Relaxed structures from a DFT study of an O vacancy near the interface of GeO2 on Ge(001)

They can include metastable forms and reference structures, such as a clean host or a free molecule. Learned potentials proposed many of the starting structures, and made any amorphous part.

A reaction's end (Ge124H8O63), relaxed in r2SCAN:
195
Lattice="11.3532 0 0 0 11.3532 0 0.4811 -0.3806 28.5721" pbc="T T T"
O 4.969 4.858 0.086
H 4.33 9.266 0.057
O 5.938 0.352 0.532
O 3.134 2.839 0.812
O 8.551 8.278 0.771
H 11.103 5.442 0.993
Ge 7.227 1.329 1.279
Ge 2.042 7.438 1.301
Ge 9.754 9.494 1.3
Ge 1.933 1.676 1.445
Ge 4.264 4.04 1.491
Ge 10.143 4.38 1.525
Ge 3.843 9.191 1.485
Ge 7.395 7.146 1.562
Ge 0.177 8.397 2.635
Ge 3.014 11.195 2.698
Ge 8.617 11.205 2.662
Ge 0.151 2.783 2.757
Ge 5.893 2.762 2.774
Ge 2.942 5.638 2.755
Ge 5.715 8.372 2.838
Ge 8.671 5.627 2.97
Ge 4.46 1.267 4.14
Ge 10.06 1.286 4.097
Ge 1.493 9.885 4.137
Ge 1.529 4.22 4.194
Ge 10.164 7.058 4.231
Ge 7.17 9.874 4.157
Ge 7.225 4.165 4.267
Ge 4.388 6.925 4.272
Ge 2.996 2.739 5.526
Ge 8.675 2.712 5.584
Ge 2.937 8.435 5.569
Ge 8.651 8.473 5.56
Ge 0.095 11.267 5.587
Ge 5.826 11.27 5.642
Ge 5.796 5.542 5.689
Ge 0.156 5.607 5.665
Ge 1.546 1.347 6.964
Ge 7.252 1.331 7.043
Ge 10.065 4.159 7.019
Ge 7.246 7.03 6.994
Ge 4.372 9.841 7.007
Ge 10.039 9.864 7.037
Ge 4.37 4.12 7.056
Ge 1.568 7.027 7.058
Ge 2.949 -0.075 8.396
Ge 0.145 2.751 8.423
Ge 8.641 5.602 8.413
Ge 5.809 8.425 8.42
Ge 11.469 8.435 8.446
Ge 8.644 -0.077 8.479
Ge 5.816 2.731 8.459
Ge 2.975 5.584 8.464
Ge 4.359 1.322 9.845
Ge 7.225 4.202 9.841
Ge 1.555 9.859 9.839
Ge 10.087 1.347 9.872
Ge 1.54 4.163 9.872
Ge 4.407 7.014 9.869
Ge 10.047 7.004 9.862
Ge 7.207 9.839 9.869
Ge 8.668 2.814 11.246
Ge 5.738 -0.118 11.255
Ge 11.508 -0.093 11.272
Ge 2.966 2.746 11.292
Ge 5.803 5.583 11.29
Ge 11.476 5.593 11.275
Ge 8.632 8.425 11.292
Ge 2.98 8.454 11.269
Ge 7.159 1.387 12.538
Ge 1.578 1.289 12.721
Ge 4.352 4.198 12.722
Ge 10.084 4.194 12.731
Ge 1.551 7.031 12.666
Ge 7.199 7.006 12.715
Ge 10.096 9.843 12.687
Ge 4.347 9.859 12.77
Ge 8.588 -0.003 13.889
Ge 5.766 2.711 14.054
Ge 11.535 2.726 14.1
Ge 2.924 5.641 14.142
Ge 8.661 5.642 14.13
Ge 11.547 8.425 14.147
Ge 5.754 8.403 14.154
Ge 2.936 -0.098 14.268
Ge 7.28 9.899 15.325
Ge 10.026 1.279 15.379
Ge 7.201 4.139 15.394
Ge 4.436 1.319 15.622
Ge 1.565 4.153 15.558
Ge 10.123 7.024 15.581
Ge 4.258 7.079 15.666
Ge 1.535 9.802 15.767
Ge 9.116 8.998 16.63
Ge 8.839 2.926 16.724
Ge 5.657 5.421 16.74
Ge 5.962 -0.135 16.84
Ge 10.863 10.819 16.755
Ge 11.253 5.311 16.919
Ge 3.298 3.076 16.975
O 9.886 4.236 17.248
Ge 2.931 8.438 17.387
O 4.554 4.224 17.464
H 6.846 0.719 17.748
O 6.539 6.205 18.07
O 8.313 8.874 18.215
O 8.29 2.311 18.304
H 0.418 5.618 18.307
O 10.826 0.286 18.356
Ge 4.657 9.948 18.439
O 2.598 2.703 18.564
H 6.949 5.528 18.643
O 1.966 7.423 18.577
O 3.823 -0.033 19.221
O 10.488 7.541 19.476
O 1.025 9.716 19.602
Ge 8.486 3.083 19.848
Ge 0.819 7.994 19.802
Ge 9.047 8.552 19.757
O 5.712 9.447 19.773
O 7.15 4.262 19.916
H 5.01 7.003 19.853
Ge 11.09 10.867 19.895
O 10.092 3.73 20.02
Ge 2.93 3.184 20.212
O 4.256 4.34 20.364
O 9.664 10.027 20.497
Ge 6.021 7.877 20.55
O 7.788 7.798 20.693
O 1.508 4.001 20.808
Ge 4.1 0.322 20.902
O 0.361 0.7 20.985
O 8.247 1.895 21.106
Ge 5.836 4.449 21.1
O 3.199 1.778 21.212
O 5.798 0.574 21.275
Ge 11.21 3.871 21.361
O 1.192 7.586 21.465
O 6.104 6.032 21.773
O 3.561 10.312 21.86
Ge 6.81 1.732 22.084
O 10.852 5.394 22.091
O 5.606 8.312 22.328
O 6.04 3.274 22.351
O 10.855 2.71 22.607
Ge 11.396 1.054 22.668
Ge 11.731 6.725 22.774
Ge 4.454 9.481 23.104
O 10.209 -0.063 23.241
Ge 6.121 6.755 23.478
O 10.383 7.537 23.577
O 1.46 0.957 23.686
O 7.297 1.275 23.674
O 3.524 2.925 23.749
O 7.768 6.123 23.784
O 4.55 5.987 23.935
O 1.648 6.285 23.901
O 3.265 8.585 23.986
H 3.9 3.724 24.141
O 5.186 10.706 24.092
Ge 3.169 6.918 24.526
Ge 6.728 -0.055 24.631
Ge 2.194 2.239 24.629
Ge 9.251 6.64 24.609
O 8.073 10.185 24.65
O 6.077 8.03 24.766
O 1.025 3.496 24.904
Ge 9.658 10.964 24.878
O 10.175 5.258 25.149
O 10.649 9.687 25.505
H 9.6 0.849 25.75
Ge 11.318 4.284 26.024
O 8.7 7.592 25.985
O 2.841 1.482 26.06
O 6.482 0.591 26.237
O 3.087 6.808 26.27
Ge 6.987 7.888 26.25
O 1.784 10.089 26.582
O 10.416 3.003 26.823
Ge 11.57 9.393 26.933
O 6.307 6.482 27.04
Ge 2.651 0.138 27.131
O 11.788 7.672 27.052
O 0.992 5.049 27.229
O 6.687 9.289 27.248
Ge 1.787 6.613 27.459
Ge 5.948 10.863 27.495
O 8.095 4.334 27.621
O 4.21 10.844 27.561
Ge 9.34 3.229 28.203
Ge 6.901 5.435 28.317
O 10.767 9.946 28.391
O 1.729 0.665 28.52
O 8.594 1.649 28.484

A reaction's end (Ge124H8O63), relaxed in r2SCAN:
195
Lattice="11.3532 0 0 0 11.3532 0 0.4811 -0.3806 28.5721" pbc="T T T"
O 4.976 4.837 0.103
H 4.33 9.287 0.077
O 5.891 0.399 0.542
O 3.135 2.831 0.824
O 8.549 8.27 0.779
H 11.096 5.443 1.003
Ge 7.21 1.339 1.299
Ge 2.043 7.439 1.317
Ge 9.751 9.487 1.316
Ge 1.937 1.67 1.467
Ge 4.261 4.032 1.514
Ge 10.143 4.378 1.543
Ge 3.845 9.197 1.507
Ge 7.401 7.146 1.601
Ge 0.174 8.396 2.656
Ge 3.015 11.196 2.728
Ge 8.608 11.204 2.669
Ge 0.151 2.78 2.774
Ge 5.889 2.767 2.808
Ge 2.94 5.637 2.772
Ge 5.714 8.375 2.865
Ge 8.677 5.624 2.999
Ge 10.053 1.287 4.112
Ge 4.458 1.27 4.172
Ge 1.526 4.221 4.214
Ge 1.489 9.885 4.161
Ge 7.169 9.88 4.18
Ge 7.222 4.172 4.298
Ge 4.382 6.927 4.293
Ge 10.166 7.059 4.258
Ge 2.993 2.745 5.553
Ge 8.675 2.715 5.608
Ge 2.934 8.438 5.595
Ge 8.649 8.478 5.584
Ge 11.441 11.271 5.608
Ge 0.157 5.609 5.691
Ge 5.791 5.552 5.718
Ge 5.827 11.274 5.67
Ge 1.539 1.353 6.989
Ge 10.063 4.164 7.044
Ge 7.241 7.043 7.023
Ge 4.369 9.845 7.032
Ge 7.251 1.338 7.071
Ge 4.365 4.128 7.084
Ge 1.565 7.03 7.086
Ge 10.034 9.871 7.063
Ge 2.948 -0.067 8.418
Ge 8.638 5.609 8.435
Ge 8.641 -0.07 8.51
Ge 5.814 2.74 8.486
Ge 0.144 2.762 8.453
Ge 2.971 5.592 8.497
Ge 5.806 8.44 8.455
Ge 11.463 8.439 8.471
Ge 4.354 1.331 9.872
Ge 10.083 1.359 9.9
Ge 1.536 4.174 9.911
Ge 7.223 4.212 9.868
Ge 4.407 7.02 9.899
Ge 10.038 7.011 9.887
Ge 1.554 9.865 9.857
Ge 7.197 9.864 9.91
Ge 5.732 -0.083 11.309
Ge 11.512 -0.083 11.289
Ge 2.977 2.76 11.322
Ge 8.662 2.825 11.277
Ge 5.801 5.588 11.322
Ge 11.464 5.605 11.313
Ge 8.614 8.426 11.313
Ge 2.98 8.466 11.292
Ge 7.142 1.443 12.603
Ge 1.583 1.3 12.74
Ge 1.562 7.037 12.689
Ge 10.084 9.854 12.682
Ge 4.362 4.201 12.768
Ge 10.063 4.207 12.772
Ge 7.185 7.017 12.752
Ge 4.345 9.863 12.804
Ge 8.581 0.006 13.887
Ge 11.532 2.729 14.113
Ge 11.536 8.442 14.134
Ge 5.807 2.804 14.174
Ge 8.61 5.632 14.181
Ge 2.95 5.658 14.17
Ge 5.714 8.383 14.204
Ge 2.947 -0.076 14.295
Ge 7.274 9.899 15.313
Ge 9.986 1.314 15.373
Ge 10.119 7.031 15.549
Ge 1.58 4.154 15.553
Ge 7.09 4.336 15.618
Ge 4.455 1.335 15.661
Ge 4.36 6.938 15.756
Ge 1.48 9.839 15.755
Ge 9.106 8.989 16.612
Ge 8.811 2.993 16.694
Ge 10.81 10.854 16.758
Ge 5.984 -0.149 16.866
Ge 11.265 5.326 16.887
Ge 3.306 3.093 16.998
Ge 2.909 8.417 17.248
O 9.96 4.2 17.285
Ge 5.74 5.575 17.376
O 4.506 4.233 17.574
H 6.852 0.67 17.82
O 8.27 8.737 18.18
O 8.363 2.254 18.272
H 0.457 5.705 18.253
Ge 4.624 9.848 18.348
O 10.798 0.318 18.365
O 2.569 2.657 18.582
O 2.091 7.496 18.71
O 3.883 -0.133 19.229
O 10.493 7.54 19.481
O 0.979 9.751 19.636
H 3.458 7.314 19.656
Ge 9.016 8.515 19.73
O 5.616 9.094 19.653
Ge 8.528 3.033 19.803
O 7.175 4.196 19.838
Ge 0.803 8.033 19.827
Ge 11.024 10.886 19.895
O 10.117 3.705 20.027
Ge 2.913 3.134 20.213
O 4.144 6.997 20.311
O 4.223 4.356 20.426
H 4.013 6.014 20.393
O 9.587 10.022 20.448
Ge 5.992 7.715 20.649
O 7.781 7.742 20.692
Ge 4.145 0.273 20.888
O 1.529 3.958 20.878
O 11.65 0.712 20.998
Ge 5.895 4.405 21.001
O 8.278 1.865 21.091
O 3.274 1.744 21.203
O 5.845 0.517 21.274
Ge 11.207 3.852 21.38
O 1.18 7.605 21.485
O 6.07 6.066 21.62
O 3.6 10.265 21.851
Ge 6.839 1.715 22.062
O 10.851 5.393 22.076
O 6.07 3.278 22.296
O 5.655 8.309 22.385
O 10.83 2.714 22.643
Ge 11.366 1.056 22.688
Ge 11.72 6.719 22.773
Ge 4.451 9.477 23.141
O 10.191 -0.071 23.265
Ge 6.117 6.808 23.523
O 10.368 7.527 23.575
O 1.45 0.96 23.68
O 7.27 1.302 23.68
O 3.505 2.919 23.736
O 7.745 6.144 23.71
O 4.561 5.992 23.863
O 1.648 6.263 23.884
O 3.266 8.562 23.999
O 5.175 10.711 24.112
H 3.939 3.664 24.17
Ge 3.163 6.887 24.518
Ge 6.716 -0.033 24.643
Ge 2.179 2.239 24.634
Ge 9.234 6.627 24.596
O 8.047 10.193 24.643
O 6.046 8.027 24.84
O 1.012 3.498 24.907
Ge 9.638 10.952 24.902
O 10.138 5.229 25.116
O 10.595 9.654 25.53
H 9.583 0.836 25.776
Ge 11.291 4.277 26.022
O 8.676 7.561 25.973
O 2.837 1.506 26.071
O 6.478 0.61 26.248
O 3.105 6.728 26.253
Ge 6.982 7.894 26.312
O 1.744 10.149 26.522
O 10.391 3 26.823
Ge 11.573 9.393 26.93
O 0.482 7.677 26.996
Ge 2.651 0.147 27.13
O 6.299 6.499 27.104
O 0.953 5.056 27.225
O 6.737 9.324 27.277
Ge 1.797 6.596 27.46
O 4.204 10.799 27.493
Ge 5.942 10.878 27.509
O 8.099 4.354 27.634
Ge 9.332 3.233 28.221
Ge 6.902 5.43 28.367
O 10.79 9.923 28.404
O 1.748 0.644 28.537
O 8.572 1.659 28.497

A reaction's end (Ge124H8O63), relaxed in r2SCAN:
195
Lattice="11.3532 0 0 0 11.3532 0 0.4811 -0.3806 28.5721" pbc="T T T"
O 5.028 4.824 0.111
H 4.379 9.274 0.066
O 5.802 0.567 0.59
O 3.176 2.834 0.823
O 8.586 8.235 0.794
H 11.155 5.433 1.017
Ge 7.223 1.373 1.315
Ge 2.044 7.439 1.282
Ge 9.771 9.477 1.317
Ge 1.98 1.658 1.436
Ge 4.296 4.033 1.518
Ge 10.195 4.362 1.532
Ge 3.878 9.171 1.489
Ge 7.463 7.117 1.666
Ge 2.961 5.642 2.749
Ge 0.209 8.402 2.656
Ge 3.066 11.186 2.701
Ge 8.618 11.198 2.653
Ge 0.197 2.758 2.76
Ge 5.931 2.795 2.837
Ge 5.748 8.363 2.866
Ge 8.757 5.601 3.03
Ge 10.086 1.272 4.093
Ge 1.537 9.888 4.149
Ge 4.501 1.264 4.16
Ge 1.57 4.208 4.197
Ge 7.202 9.87 4.175
Ge 7.275 4.178 4.324
Ge 4.41 6.916 4.285
Ge 10.233 7.054 4.27
Ge 3.039 2.738 5.539
Ge 8.726 2.699 5.607
Ge 2.976 8.435 5.585
Ge 8.695 8.47 5.573
Ge 0.129 11.266 5.596
Ge 0.221 5.595 5.689
Ge 5.83 5.558 5.723
Ge 5.87 11.268 5.663
Ge 1.586 1.348 6.974
Ge 10.126 4.147 7.035
Ge 7.292 7.044 7.02
Ge 4.417 9.836 7.021
Ge 7.301 1.323 7.065
Ge 4.412 4.116 7.078
Ge 1.622 7.019 7.081
Ge 10.082 9.859 7.052
Ge 2.997 -0.073 8.4
Ge 8.697 5.595 8.411
Ge 5.858 8.44 8.45
Ge 8.695 -0.082 8.502
Ge 0.204 2.749 8.453
Ge 5.866 2.727 8.474
Ge 3.026 5.583 8.494
Ge 0.161 8.426 8.457
Ge 7.292 4.195 9.839
Ge 1.607 9.856 9.834
Ge 4.405 1.319 9.859
Ge 10.146 1.336 9.892
Ge 1.597 4.161 9.913
Ge 4.47 7.009 9.888
Ge 10.096 6.988 9.872
Ge 7.249 9.861 9.908
Ge 0.222 -0.107 11.283
Ge 5.786 -0.078 11.307
Ge 3.043 2.745 11.323
Ge 8.728 2.814 11.254
Ge 5.88 5.571 11.289
Ge 11.518 5.587 11.311
Ge 8.671 8.405 11.288
Ge 3.039 8.465 11.262
Ge 7.218 1.445 12.595
Ge 1.638 1.29 12.731
Ge 4.479 4.177 12.746
Ge 1.632 7.033 12.656
Ge 7.246 6.995 12.73
Ge 10.148 9.804 12.658
Ge 10.119 4.174 12.77
Ge 4.387 9.864 12.785
Ge 8.639 -0.037 13.835
Ge 11.586 2.703 14.119
Ge 3.048 5.636 14.091
Ge 11.587 8.389 14.124
Ge 5.904 2.796 14.211
Ge 8.684 5.632 14.171
Ge 5.786 8.388 14.154
Ge 3.006 -0.071 14.291
Ge 10.024 1.246 15.335
Ge 7.335 9.879 15.276
Ge 1.71 4.156 15.469
Ge 10.198 6.949 15.574
Ge 4.559 1.308 15.671
Ge 7.272 4.299 15.685
Ge 4.299 7.066 15.681
Ge 1.516 9.827 15.701
Ge 9.169 8.937 16.54
Ge 10.845 10.787 16.713
Ge 8.976 2.899 16.763
Ge 3.377 3.085 16.939
Ge 11.408 5.227 16.862
Ge 6.042 11.123 16.881
O 10.467 3.747 17.15
Ge 5.663 5.613 17.13
Ge 2.869 8.448 17.244
O 4.502 4.321 17.582
H 6.917 0.571 17.841
O 8.338 8.82 18.115
O 8.732 5.725 18.179
O 10.725 0.15 18.347
O 8.474 2.159 18.311
H 0.515 5.602 18.255
Ge 4.653 9.725 18.31
O 2.501 2.485 18.363
O 2.012 7.471 18.539
H 7.958 5.295 18.571
H 9.425 5.528 18.829
O 3.971 11.085 19.222
O 10.609 7.471 19.368
Ge 6.254 7.066 19.466
O 5.432 8.634 19.475
O 6.831 3.972 19.583
Ge 9.08 8.342 19.624
O 1.014 9.747 19.722
Ge 8.274 2.956 19.832
Ge 0.893 8.006 19.793
Ge 10.95 10.766 19.905
Ge 2.583 2.883 20.058
O 9.678 3.943 20.166
O 3.894 3.986 20.323
O 7.808 7.401 20.338
O 1.151 3.756 20.513
O 9.586 9.803 20.478
Ge 5.52 4.383 20.728
O 5.531 6.116 20.808
Ge 3.938 0.191 20.891
O 11.339 0.727 20.954
O 2.737 1.444 21.029
O 8.027 1.852 21.15
O 5.539 0.753 21.314
Ge 10.981 3.866 21.34
O 1.238 7.553 21.449
O 3.513 10.169 21.859
Ge 6.563 1.898 22.124
O 10.868 5.415 22.085
O 5.96 3.545 22.201
O 10.671 2.737 22.624
O 5.699 8.396 22.576
Ge 11.175 1.065 22.658
Ge 0.425 6.719 22.768
Ge 4.424 9.466 23.163
O 9.986 -0.021 23.269
O 3.376 2.772 23.545
O 10.456 7.556 23.606
O 1.238 0.931 23.679
O 6.989 1.485 23.743
O 7.718 6.415 23.707
Ge 6.128 7.17 23.776
H 3.882 3.5 23.926
O 4.683 6.129 23.948
O 1.711 6.23 23.857
O 3.221 8.607 24.093
O 5.013 10.812 24.118
Ge 3.189 6.917 24.532
Ge 2.082 2.188 24.561
Ge 9.253 6.722 24.607
Ge 6.544 0.067 24.656
O 7.904 10.318 24.668
Ge 9.502 -0.305 24.932
O 1.008 3.525 24.876
O 10.067 5.245 25.095
O 6.028 8.223 25.187
O 10.498 9.769 25.553
H 9.479 0.94 25.792
O 2.812 1.474 25.98
Ge 11.255 4.298 25.971
O 8.747 7.628 26.032
O 6.388 0.67 26.291
O 3.088 6.691 26.265
Ge 7.104 8.015 26.535
O 1.717 10.157 26.499
O 10.389 3.001 26.783
O 0.453 7.709 26.91
Ge 11.533 9.428 26.892
Ge 2.658 0.141 27.081
O 0.876 5.088 27.202
O 6.404 6.612 27.296
Ge 1.746 6.617 27.42
O 6.921 9.46 27.507
O 4.195 10.767 27.497
Ge 5.937 10.933 27.57
O 8.143 4.367 27.65
Ge 9.372 3.23 28.209
Ge 6.968 5.415 28.448
O 10.812 9.916 28.415
O 1.78 0.68 28.495
O 8.606 1.661 28.51

A reaction's end (Ge124H8O63), relaxed in r2SCAN:
195
Lattice="11.3532 0 0 0 11.3532 0 0.4811 -0.3806 28.5721" pbc="T T T"
O 4.959 4.809 0.11
H 4.272 9.316 0.064
O 5.768 0.535 0.534
O 3.118 2.791 0.829
O 8.553 8.195 0.769
H 11.112 5.404 1.036
Ge 7.176 1.33 1.296
Ge 2.001 7.415 1.288
Ge 9.736 9.44 1.304
Ge 1.944 1.606 1.466
Ge 4.237 3.997 1.513
Ge 10.142 4.336 1.534
Ge 3.819 9.156 1.497
Ge 7.413 7.087 1.635
Ge 8.554 11.146 2.641
Ge 0.127 2.708 2.749
Ge 2.893 5.598 2.746
Ge 0.149 8.356 2.66
Ge 3.007 11.143 2.746
Ge 5.868 2.741 2.821
Ge 5.691 8.32 2.849
Ge 8.684 5.563 3.02
Ge 10.012 1.224 4.085
Ge 4.444 1.22 4.175
Ge 1.493 4.157 4.192
Ge 1.464 9.836 4.162
Ge 7.136 9.821 4.171
Ge 7.201 4.129 4.309
Ge 4.344 6.873 4.271
Ge 10.158 7.008 4.269
Ge 2.956 2.681 5.538
Ge 8.643 2.646 5.599
Ge 2.9 8.375 5.585
Ge 8.614 8.414 5.578
Ge 11.397 11.213 5.593
Ge 0.133 5.536 5.688
Ge 5.748 5.498 5.708
Ge 5.798 11.208 5.669
Ge 1.496 1.288 6.975
Ge 10.025 4.095 7.036
Ge 7.196 6.979 7.015
Ge 4.333 9.776 7.024
Ge 7.22 1.268 7.065
Ge 4.325 4.057 7.066
Ge 1.538 6.959 7.077
Ge 9.999 9.808 7.051
Ge 11.448 2.683 8.445
Ge 8.583 5.531 8.421
Ge 2.899 11.209 8.404
Ge 5.768 2.664 8.468
Ge 2.931 5.509 8.484
Ge 5.758 8.362 8.453
Ge 11.423 8.364 8.452
Ge 8.601 11.207 8.502
Ge 1.509 9.782 9.846
Ge 4.311 1.248 9.852
Ge 10.03 1.283 9.897
Ge 1.486 4.094 9.892
Ge 7.164 4.132 9.856
Ge 4.36 6.925 9.892
Ge 9.986 6.938 9.861
Ge 7.162 9.776 9.895
Ge 2.92 2.67 11.295
Ge 8.59 2.744 11.27
Ge 5.749 5.498 11.329
Ge 11.393 5.52 11.277
Ge 8.572 8.34 11.309
Ge 2.918 8.354 11.275
Ge 5.692 11.174 11.279
Ge 11.452 11.178 11.273
Ge 7.086 1.336 12.595
Ge 1.523 1.211 12.702
Ge 9.985 4.145 12.748
Ge 1.459 6.946 12.67
Ge 4.317 9.74 12.749
Ge 10.036 9.765 12.688
Ge 4.293 4.098 12.757
Ge 7.154 6.916 12.753
Ge 8.534 -0.085 13.897
Ge 11.447 2.657 14.044
Ge 2.822 5.536 14.127
Ge 5.697 2.643 14.155
Ge 8.584 5.574 14.226
Ge 5.715 8.309 14.188
Ge 11.448 8.331 14.159
Ge 2.884 11.121 14.186
Ge 9.975 1.229 15.351
Ge 7.265 9.816 15.362
Ge 1.424 4.057 15.53
Ge 7.105 4.103 15.542
Ge 4.337 1.115 15.595
Ge 4.169 6.95 15.628
Ge 10.044 6.991 15.685
Ge 1.49 9.717 15.687
Ge 9.127 9.046 16.733
Ge 10.92 10.825 16.718
Ge 8.795 2.826 16.758
Ge 5.41 5.263 16.844
Ge 3.061 2.795 16.863
Ge 5.922 11.104 16.87
Ge 11.179 5.237 16.962
O 4.405 3.86 17.211
O 9.781 4.192 17.282
Ge 2.884 8.368 17.282
H 6.744 0.681 17.76
H 5.681 5.79 18.235
O 11.122 0.329 18.29
O 8.463 2.069 18.344
H 0.382 5.521 18.343
O 8.451 9.292 18.375
Ge 4.674 9.682 18.398
O 2.447 2.472 18.508
O 1.964 7.371 18.516
O 7.606 6.772 18.746
H 7.701 5.817 18.915
O 4.053 -0.257 19.286
O 10.598 7.729 19.432
O 7.233 4.17 19.636
O 5.443 8.584 19.571
O 1.31 9.757 19.599
Ge 8.564 2.993 19.816
Ge 0.948 8.053 19.788
Ge 9.272 8.832 19.852
Ge 11.434 10.982 19.852
O 10.146 3.699 20.006
O 4.25 4.25 19.995
Ge 2.924 3.088 20.072
Ge 6.7 7.499 20.088
O 10.018 10.24 20.566
Ge 5.83 4.505 20.683
O 1.577 3.966 20.756
Ge 4.201 0.277 20.928
O 8.022 8.294 20.947
O 0.665 0.818 20.965
O 3.348 1.775 21.138
O 6.002 6.205 21.084
O 8.264 1.991 21.209
O 5.884 0.601 21.319
Ge 11.282 3.867 21.326
O 1.25 7.634 21.46
O 3.603 10.328 21.919
O 10.93 5.415 22.021
Ge 6.75 1.915 22.084
O 6.004 3.501 22.091
Ge 11.597 1.096 22.65
O 10.955 2.719 22.593
O 5.689 8.415 22.555
Ge 0.437 6.739 22.743
O 10.456 -0.074 23.208
Ge 4.48 9.539 23.2
O 10.45 7.547 23.579
O 1.639 1.053 23.696
O 7.727 6.391 23.678
Ge 6.146 7.168 23.735
O 7.063 1.598 23.754
O 3.603 3.047 23.813
O 1.727 6.288 23.843
O 4.688 6.157 23.951
O 3.273 8.666 24.117
H 4.051 3.788 24.241
O 5.14 10.846 24.153
O 8.079 10.42 24.406
Ge 3.201 6.966 24.53
Ge 6.696 0.118 24.601
Ge 9.26 6.701 24.583
Ge 2.279 2.343 24.69
Ge 9.678 -0.253 24.776
O 1.038 3.545 24.929
O 10.082 5.223 25.052
O 6.109 8.248 25.132
H 9.632 1.043 25.56
O 10.42 9.772 25.614
Ge 11.251 4.309 25.988
O 8.761 7.563 26.034
O 2.886 1.615 26.159
O 6.587 0.607 26.277
O 3.096 6.686 26.256
O 1.664 10.297 26.38
Ge 7.116 7.959 26.518
O 10.377 3.01 26.793
O 0.516 7.77 26.862
Ge 11.551 9.481 26.882
Ge 2.705 0.152 27.074
O 0.831 5.136 27.227
O 6.371 6.552 27.229
O 4.247 10.708 27.324
Ge 1.75 6.64 27.414
O 6.931 9.389 27.506
Ge 5.98 10.885 27.503
O 8.074 4.304 27.641
Ge 9.334 3.206 28.206
Ge 6.91 5.377 28.42
O 10.852 9.893 28.44
O 1.829 0.518 28.542
O 8.606 1.623 28.525
